Relaxed surfaces of Tl3CdCl4I (C2/m)

Miller indices refer to the conventional cell with roughly a = 23.5 Å, b = 4.1 Å, c = 12.1 Å, beta = 112.7°. A slab's termination, or an adsorbate's site, needn't be the most stable one. Unless it was free, the lattice is the bulk crystal's, which may come from another functional.

A (100) slab (2 Cd, 8 Cl, 2 I and 6 Tl atoms), relaxed in r2SCAN+rVV10:
18
Lattice="4.0636 0 0 0 11.9262 0 0 0 23.9472" pbc="T T F"
Tl 0 7.881 7.163
I 2.032 10.35 7.649
Cl 0 4.12 8.157
Tl 2.032 1.786 8.83
Cl 2.032 6.997 9.55
Cd 0 5.38 10.275
Tl 0 9.648 10.708
Cl 0 0.743 10.935
Cl 2.032 3.955 11.39
Cl 0 6.701 12.557
Cl 2.032 9.913 13.012
Tl 2.032 1.008 13.24
Cd 2.032 5.275 13.672
Cl 0 3.659 14.397
Tl 0 8.87 15.117
Cl 2.032 6.536 15.79
I 0 0.305 16.298
Tl 2.032 2.775 16.785

A (40-1) slab (4 Cd, 16 Cl, 4 I and 12 Tl atoms), relaxed in r2SCAN+rVV10 with the first 18 atoms held:
36
Lattice="4.0636 0 0 2.0318 22.6371 0 0 0 30.2294" pbc="T T F"
I 2.032 4.798 12.631
Cl 2.032 8.672 12.759
Tl 2.032 15.647 12.925
Cl 2.032 12.136 13.014
Cd 4.064 10.37 13.128
Tl 4.064 20.28 13.299
Cl 4.064 0.124 13.945
Cl 2.032 18.272 14.526
Tl 4.064 6.996 14.714
Tl 4.064 3.252 14.847
Cl 4.064 14.614 15.036
Cl 4.064 10.125 15.616
Tl 2.032 12.606 16.263
Cd 2.032 22.516 16.434
Cl 4.064 20.75 16.548
Tl 4.064 17.239 16.636
Cl 2.032 1.577 16.803
I 2.032 5.451 16.931
Tl 4.064 10.022 7.364
Cl 2.032 12.309 7.905
Cl 2.032 8.08 8.584
Cd 2.032 12.522 10.349
Cl 4.064 10.66 10.512
Tl 4.063 7.134 10.568
Cl 4.064 14.209 10.777
I 2.032 15.064 18.816
Tl 4.064 3.281 18.866
Cl 2.032 18.886 18.891
Cl 2.032 22.361 19.083
Cd 4.064 20.589 19.228
Cl 2.032 2.217 20.982
Tl 4.063 13.447 21.047
Tl 4.064 17.244 21.029
Cl 4.064 20.527 21.703
Tl 4.064 0.41 22.195
I 2.032 15.24 22.912

A (60-1) slab (6 Cd, 24 Cl, 6 I and 18 Tl atoms), relaxed in r2SCAN+rVV10 with the first 18 atoms held:
54
Lattice="4.0636 0 0 2.0318 33.4467 0 0 0 26.9692" pbc="T T F"
Tl 4.064 20.226 11.328
Cl 2.032 22.783 11.511
Tl 2.032 15.603 11.805
Tl 2.032 26.024 11.827
Cl 2.032 12.166 12.532
Cl 2.032 8.714 12.914
Cl 2.032 18.475 12.9
Cd 4.064 10.451 12.967
I 2.032 4.882 13.494
I 4.064 28.565 13.475
Cd 2.032 22.996 14.002
Cl 4.064 14.972 14.069
Cl 4.064 24.732 14.056
Cl 4.064 21.28 14.437
Tl 4.064 7.423 15.142
Tl 4.064 17.844 15.164
Cl 4.064 10.664 15.458
Tl 2.032 13.221 15.641
Tl 4.064 8.863 7.436
Cl 2.032 11.298 7.456
Tl 2.032 15.242 7.857
Tl 2.032 3.987 8.288
Cl 2.032 7.037 8.829
Cl 4.064 31.152 8.752
Cl 2.032 0.961 9.02
I 4.064 17.344 9.22
I 4.064 26.979 9.394
Cd 2.032 32.729 9.38
Cl 4.064 13.557 9.799
Cd 2.032 11.792 9.881
Cl 4.064 3.644 10.325
Cl 4.064 10.075 10.321
Tl 2.032 29.332 10.642
Tl 4.064 6.578 11.293
Cl 2.032 32.629 11.891
Tl 2.032 1.74 12.271
Tl 4.064 31.707 14.698
Cl 4.064 0.818 15.078
Tl 2.032 26.869 15.676
Tl 4.064 4.115 16.327
Cl 2.032 23.371 16.648
Cl 2.032 29.802 16.644
Cd 4.064 21.655 17.088
Cl 2.032 19.89 17.17
Cd 4.064 0.718 17.589
I 2.032 6.467 17.575
I 2.032 16.102 17.749
Cl 4.064 32.486 17.949
Cl 4.064 26.41 18.14
Cl 2.032 2.295 18.217
Tl 4.064 29.46 18.681
Tl 4.064 18.205 19.112
Cl 4.064 22.148 19.513
Tl 2.032 24.584 19.533
